Relaxed surfaces of BaGdO2 (R-3m)

Miller indices refer to the conventional cell with roughly a = 3.6 Å, c = 19.0 Å. A slab's termination, or an adsorbate's site, needn't be the most stable one. Unless it was free, the lattice is the bulk crystal's, which may come from another functional.

A (0001) slab (8 Ba, 8 Gd and 16 O atoms), relaxed in r2SCAN+rVV10:
32
Lattice="6.1714 0 0 0 7.134 0 0 0 28.2377" pbc="T T F"
Ba 3.525 0.908 7.853
Ba 0.44 4.443 7.853
O 2.171 0.014 9.913
O 5.02 1.734 9.85
O 1.934 3.616 9.85
O 5.256 5.336 9.913
Gd 1.002 1.776 10.865
Gd 4.088 3.574 10.865
Gd 1.058 5.379 11.113
Gd 4.144 7.106 11.113
O 0.051 0.055 12.216
O 3.038 1.826 12.166
O 6.124 3.525 12.166
O 3.137 5.295 12.216
Ba 5.123 1.787 14.098
Ba 2.038 3.563 14.098
Ba 5.166 5.354 14.15
Ba 2.081 7.13 14.15
O 0.982 1.728 16.032
O 4.067 3.622 16.032
O 1.081 5.392 16.081
O 4.166 7.092 16.081
Gd 3.061 1.812 17.135
Gd 6.146 3.538 17.135
Gd 0.031 0.007 17.382
Gd 3.116 5.343 17.382
O 5.034 1.769 18.335
O 1.948 3.582 18.335
O 2.185 0.049 18.397
O 5.27 5.301 18.397
Ba 3.68 0.875 20.395
Ba 0.594 4.475 20.395

A (0001) slab (8 Ba, 8 Gd and 16 O atoms), relaxed in r2SCAN+rVV10 with the first 12 atoms held:
32
Lattice="6.1714 0 0 0 7.134 0 0 0 26.3088" pbc="T T F"
Gd 1.03 1.785 11.009
Gd 4.115 3.565 11.009
Gd 1.03 5.352 11.009
Gd 4.115 7.132 11.009
O 0.002 0.002 12.19
O 3.087 1.782 12.19
O 0.002 3.569 12.19
O 3.087 5.349 12.19
Ba 5.145 1.785 14.119
Ba 2.059 3.565 14.119
Ba 5.145 5.352 14.119
Ba 2.059 7.132 14.119
Ba 0.011 0.012 7.95
Ba 3.096 1.771 7.95
Ba 0.011 3.579 7.95
Ba 3.096 5.338 7.95
O 2.056 0.001 9.831
O 5.142 1.783 9.831
O 2.056 3.568 9.831
O 5.142 5.35 9.831
O 4.117 0.002 15.789
O 1.031 1.782 15.789
O 4.117 3.569 15.789
O 1.031 5.349 15.789
Gd 0.001 0.001 17.315
Gd 3.086 1.783 17.315
Gd 0.001 3.568 17.315
Gd 3.086 5.35 17.315
O 2.059 0 18.056
O 5.145 1.784 18.056
O 2.059 3.567 18.056
O 5.145 5.35 18.056

A (10-11) slab (16 Ba, 16 Gd and 32 O atoms), relaxed in r2SCAN+rVV10:
64
Lattice="7.134 0 0 0 12.606 0 0 0 27.9779" pbc="T T F"
Ba 6.819 5.043 7.351
Ba 2.099 11.346 7.351
Gd 3.301 3.26 8.172
Gd 5.617 9.563 8.172
O 4.837 4.694 8.75
O 4.08 10.997 8.75
O 1.758 4.661 8.771
O 0.026 10.964 8.771
Ba 5.81 0.583 9.113
Ba 3.108 6.886 9.113
O 3.504 2.589 10.201
O 5.414 8.892 10.201
O 6.918 2.57 10.468
O 1.999 8.873 10.468
Gd 5.248 3.988 10.933
Gd 3.67 10.291 10.933
Gd 1.566 3.884 10.963
Gd 0.218 10.187 10.963
O 3.419 5.303 11.697
O 5.498 11.606 11.697
O 7.047 5.233 11.852
O 1.87 11.536 11.852
Ba 3.552 1.009 12.365
Ba 5.365 7.312 12.365
Ba 0.028 0.982 12.523
Ba 1.755 7.285 12.523
O 5.213 3.098 13.146
O 3.704 9.401 13.146
O 1.755 3.059 13.164
O 0.028 9.362 13.164
Gd 3.472 4.461 13.948
Gd 5.445 10.764 13.948
Gd 7.039 4.348 14.041
Gd 1.878 10.651 14.041
O 1.646 5.71 14.844
O 5.322 5.75 14.826
O 0.137 12.013 14.844
O 3.595 12.053 14.826
Ba 5.322 1.523 15.467
Ba 3.595 7.826 15.467
Ba 1.798 1.496 15.624
Ba 7.119 7.799 15.624
O 3.48 3.575 16.137
O 5.438 9.878 16.137
O 6.986 3.506 16.293
O 1.931 9.809 16.293
Gd 5.133 4.924 17.027
Gd 3.785 11.227 17.027
Gd 1.681 4.82 17.056
Gd 0.103 11.123 17.056
O 3.351 6.238 17.522
O 5.566 12.541 17.522
O 7.071 6.219 17.789
O 1.847 12.523 17.789
Ba 6.675 1.922 18.877
Ba 2.243 8.225 18.877
O 1.27 4.114 19.24
O 5.325 4.147 19.219
O 0.514 10.417 19.24
O 3.593 10.45 19.219
Gd 6.867 5.548 19.818
Gd 2.05 11.851 19.818
Ba 3.251 3.765 20.638
Ba 5.666 10.069 20.638

A (10-17) slab (24 Ba, 24 Gd and 48 O atoms), relaxed in r2SCAN+rVV10:
96
Lattice="7.134 0 0 0 19.0247 0 0 0 27.9039" pbc="T T F"
Ba 5.323 8.523 7.219
Ba 3.594 18.036 7.219
O 3.693 7.365 8.782
O 6.988 7.372 8.777
O 1.93 16.884 8.777
O 5.224 16.877 8.782
Gd 1.777 6.008 8.932
Gd 0.006 15.52 8.932
Gd 5.347 5.7 9.127
Gd 3.571 15.213 9.127
O 0.13 4.403 9.308
O 3.425 4.411 9.331
O 1.654 13.915 9.308
O 5.493 13.924 9.331
Ba 1.789 2.335 9.584
Ba 7.129 11.847 9.584
Ba 5.352 2.266 9.772
Ba 3.566 11.778 9.772
O 3.57 0.337 10.705
O 7.13 0.348 10.739
O 5.348 9.849 10.705
O 1.788 9.861 10.739
Gd 3.578 8.294 10.866
Gd 7.12 8.312 10.856
Gd 1.797 17.824 10.856
Gd 5.34 17.807 10.866
O 1.776 6.731 11.063
O 0.008 16.243 11.063
O 5.352 6.736 11.21
O 3.565 16.248 11.21
Ba 3.565 4.646 11.984
Ba 7.132 4.643 11.979
Ba 1.785 14.156 11.979
Ba 5.352 14.158 11.984
O 1.787 2.607 12.688
O 5.349 2.6 12.677
O 3.569 12.112 12.677
O 7.13 12.119 12.688
Gd 0.007 1.075 12.93
Gd 3.564 1.075 12.934
Gd 1.777 10.587 12.93
Gd 5.353 10.588 12.934
O 3.567 9.033 13.128
O 7.129 9.029 13.12
O 1.788 18.541 13.12
O 5.351 18.545 13.128
Ba 1.779 7.002 13.946
Ba 0.004 16.514 13.946
Ba 5.346 7.005 13.958
Ba 3.571 16.518 13.958
O 0 4.975 14.776
O 3.563 4.979 14.784
O 1.784 14.487 14.776
O 5.355 14.491 14.784
Gd 1.786 3.42 14.971
Gd 5.344 3.42 14.974
Gd 3.574 12.932 14.974
Gd 7.131 12.932 14.971
O 0.002 1.895 15.227
O 3.563 1.888 15.216
O 1.782 11.407 15.227
O 5.354 11.4 15.216
Ba 3.565 9.364 15.925
Ba 7.132 9.361 15.92
Ba 1.785 18.874 15.92
Ba 5.352 18.876 15.925
O 1.785 7.271 16.694
O 7.132 16.784 16.694
O 5.343 7.277 16.841
O 3.575 16.789 16.841
Gd 0.011 5.713 17.038
Gd 3.553 5.696 17.049
Gd 1.773 15.226 17.038
Gd 5.364 15.208 17.049
O 5.355 4.146 17.165
O 1.781 4.158 17.199
O 0.003 13.671 17.199
O 3.563 13.659 17.165
Ba 7.133 2.229 18.133
Ba 1.785 11.741 18.133
Ba 3.562 2.16 18.32
Ba 5.356 11.672 18.32
O 1.926 0.084 18.574
O 5.221 0.092 18.596
O 3.697 9.604 18.596
O 6.992 9.596 18.574
Gd 1.78 8.307 18.778
Gd 0.004 17.819 18.778
Gd 5.344 8 18.972
Gd 3.573 17.512 18.972
O 0.126 6.643 19.122
O 3.421 6.636 19.127
O 5.496 16.148 19.127
O 1.657 16.155 19.122
Ba 1.756 5.484 20.685
Ba 0.027 14.996 20.685

A (10-14) slab (12 Ba, 12 Gd and 24 O atoms), relaxed in r2SCAN+rVV10:
48
Lattice="7.134 0 0 0 7.4555 0 0 0 29.0818" pbc="T T F"
Ba 0.004 3.389 7.936
Ba 3.571 3.389 7.936
O 1.784 5.615 8.041
O 5.351 5.615 8.041
Gd 0 7.094 8.178
Gd 3.567 7.094 8.178
O 1.784 1.236 8.369
O 5.351 1.236 8.369
O 3.566 7.264 10.431
O 7.133 7.264 10.431
Gd 1.781 1.387 10.669
Gd 5.348 1.387 10.669
Ba 1.783 5.075 10.692
Ba 5.35 5.075 10.692
O 3.565 2.915 10.83
O 7.132 2.915 10.83
O 1.785 1.536 13.054
O 5.352 1.536 13.054
Gd 0.002 3.091 13.249
Gd 3.569 3.091 13.249
Ba 0 6.803 13.251
Ba 3.567 6.803 13.251
O 1.785 4.637 13.482
O 5.352 4.637 13.482
O 3.565 3.226 15.599
O 7.132 3.226 15.599
Ba 1.784 1.059 15.831
Ba 5.351 1.059 15.831
Gd 1.782 4.772 15.833
Gd 5.349 4.772 15.833
O 3.565 6.327 16.028
O 7.132 6.327 16.028
O 1.785 4.947 18.252
O 5.352 4.947 18.252
Ba 0.001 2.787 18.39
Ba 3.568 2.787 18.39
Gd 0.002 6.475 18.412
Gd 3.569 6.475 18.412
O 1.785 0.599 18.651
O 5.352 0.599 18.651
O 3.566 6.626 20.713
O 7.133 6.626 20.713
Gd 1.784 0.768 20.904
Gd 5.351 0.768 20.904
O 0 2.247 21.041
O 3.567 2.247 21.041
Ba 1.779 4.473 21.145
Ba 5.346 4.473 21.145
